Relaxed surfaces of GeGaAsO6 (C2)

Miller indices refer to the conventional cell with roughly a = 10.7 Å, b = 10.8 Å, c = 5.4 Å, beta = 120.2°. A slab's termination, or an adsorbate's site, needn't be the most stable one. Unless it was free, the lattice is the bulk crystal's, which may come from another functional.

A (310) slab (8 As, 8 Ga, 8 Ge and 48 O atoms), relaxed in r2SCAN+rVV10 with the first 24 atoms held:
72
Lattice="5.4202 0 0 2.7439 16.2245 0 0 0 26.4534" pbc="T T F"
Ga 4.642 7.91 10.798
O 3.877 3.944 11.521
O 3.824 13.196 11.557
O 1.783 5.75 11.906
O 7.092 14.937 12.144
O 4.407 7.498 12.538
Ge 2.744 4.456 12.703
O 0.791 0.466 12.846
As 6.25 10.941 12.773
O 3.579 1.246 13.048
O 6.56 9.278 12.99
Ga 3.59 12.596 13.241
As 7.402 16.215 13.229
O 1.611 3.384 13.418
O 4.697 11.132 13.354
O 7.329 11.898 13.608
Ga 1.898 1.634 13.736
Ge 5.454 8.058 13.767
O 3.705 5.11 14.075
O 6.501 6.92 14.494
O 3.877 13.893 14.459
O 7.203 15.699 14.844
O 4.348 8.661 15.081
As 3.506 4.665 15.711
O 3.739 13.035 6.985
O 6.351 13.571 6.978
O 7.953 16.027 7.509
As 5.189 12.658 7.747
Ge 3.074 4.865 7.82
Ga 2.492 14.19 7.798
O 0.944 0.596 7.907
O 5.71 10.998 8.016
O 3.956 3.564 8.543
O 1.707 5.029 9.199
O 4.772 12.737 9.425
O 7.382 13.837 9.493
As 0.823 0.912 9.649
Ge 5.257 11.027 9.82
O 3.49 6.831 9.858
O 1.902 2.082 10.106
Ga 3.646 2.782 10.145
O 6.312 7.564 10.1
O 4.689 1.236 10.172
As 1.952 6.28 10.296
O 4.319 9.684 10.287
O 3.985 15.616 10.287
Ge 2.823 14.382 10.871
O 6.491 11.278 11.089
O 1.709 1.309 15.492
Ge 2.717 14.408 15.643
O 3.872 3.022 15.992
O 3.509 11.125 16.026
Ga 6.264 6.323 16.188
O 6.169 10.383 16.198
O 6.953 13.299 16.189
O 1.959 4.873 16.309
As 4.575 9.864 16.3
O 4.559 5.656 16.546
Ge 2.904 1.594 16.713
Ga 7.342 11.666 16.85
O 3.961 0.218 17.021
O 3.647 14.992 17.043
O 6.368 7.52 17.526
O 4.188 9.161 17.788
O 2.373 1.603 18.402
Ge 5.095 7.785 18.699
O 2.1 12.036 18.666
O 3.362 12.767 18.74
As 3.306 14.545 18.674
Ga 5.954 16.145 18.665
O 4.731 14.97 19.432
O 7.406 15.212 19.438

A (310) slab (12 As, 12 Ga, 12 Ge and 72 O atoms), relaxed in r2SCAN+rVV10 with the first 39 atoms held:
108
Lattice="5.4202 0 0 2.7439 16.2245 0 0 0 32.3293" pbc="T T F"
Ga 3.59 12.596 13.241
As 7.402 16.215 13.229
O 1.611 3.384 13.418
O 4.697 11.132 13.354
O 7.329 11.898 13.608
Ga 1.898 1.634 13.736
Ge 5.454 8.058 13.767
O 3.705 5.11 14.075
O 6.501 6.92 14.494
O 3.877 13.893 14.459
O 7.203 15.699 14.844
O 4.348 8.661 15.081
O 1.663 1.222 15.476
Ge 2.744 14.404 15.641
As 3.506 4.665 15.711
O 6.211 10.415 15.784
O 3.816 3.003 15.928
O 3.579 11.195 15.986
Ga 6.266 6.321 16.179
As 4.658 9.939 16.167
O 1.953 4.857 16.292
O 7.031 13.333 16.356
O 4.585 5.622 16.545
Ge 2.71 1.782 16.705
Ga 7.318 11.583 16.674
O 3.705 15.058 17.013
O 3.757 0.645 17.432
O 6.553 7.617 17.396
O 4.459 9.423 17.782
O 1.604 2.385 18.019
O 7.084 11.171 18.414
Ge 5.42 8.129 18.579
As 3.506 14.614 18.649
O 3.467 4.139 18.722
O 0.836 4.919 18.924
O 3.816 12.951 18.866
Ga 3.522 0.045 19.117
As 1.914 3.663 19.105
O 7.373 14.805 19.229
O 6.373 13.633 6.929
O 3.762 13.057 6.954
O 7.988 16.035 7.467
As 5.219 12.734 7.723
Ga 2.516 14.208 7.763
O 0.983 0.565 7.925
Ge 3.052 4.944 7.861
O 5.729 11.096 8.06
O 3.868 3.561 8.512
O 1.723 5.146 9.263
O 4.827 12.907 9.404
O 7.439 13.822 9.464
As 0.793 0.887 9.655
O 3.505 6.981 9.861
Ge 5.254 11.197 9.86
O 4.633 1.189 10.105
O 1.834 2.085 10.116
Ga 3.588 2.742 10.098
O 6.336 7.699 10.149
As 1.982 6.417 10.339
O 4.264 9.868 10.262
O 4 15.615 10.334
Ga 4.641 8.127 10.757
Ge 2.875 14.328 10.858
O 6.493 11.333 11.127
O 3.813 3.876 11.483
O 3.807 13.071 11.552
O 1.875 5.871 11.954
O 7.164 14.889 12.147
O 4.392 7.668 12.479
Ge 2.742 4.463 12.698
O 0.736 0.568 12.796
As 6.26 10.924 12.806
O 3.501 1.15 12.934
O 6.588 9.276 12.992
O 4.266 7.022 19.203
O 4.597 15.538 19.479
Ga 4.578 5.295 19.659
Ge 2.7 11.739 19.672
O 6.348 8.669 20.011
O 3.713 1.356 20.335
O 3.692 10.552 20.405
O 1.621 3.091 20.641
O 7.062 12.45 20.927
O 4.308 4.926 21.395
Ge 2.561 1.859 21.533
As 6.116 8.156 21.646
O 6.51 6.521 21.89
O 6.257 14.865 21.974
O 1.412 0.726 22.106
Ga 3.441 9.857 22.061
O 3.488 14.017 22.147
O 4.554 8.388 22.192
As 7.293 13.571 22.207
O 1.759 9.145 22.476
Ge 5.533 5.102 22.606
Ga 4.627 15.335 22.754
O 3.546 2.394 22.932
O 1.131 3.689 22.87
O 3.553 11.054 23.399
O 6.869 12.81 23.656
O 5.093 5.161 24.313
As 3.262 1.931 24.568
Ga 5.923 3.483 24.583
Ge 2.286 11.385 24.56
O 4.765 15.678 24.575
O 3.291 0.163 24.68
O 4.706 2.3 25.316
O 1.986 2.654 25.368
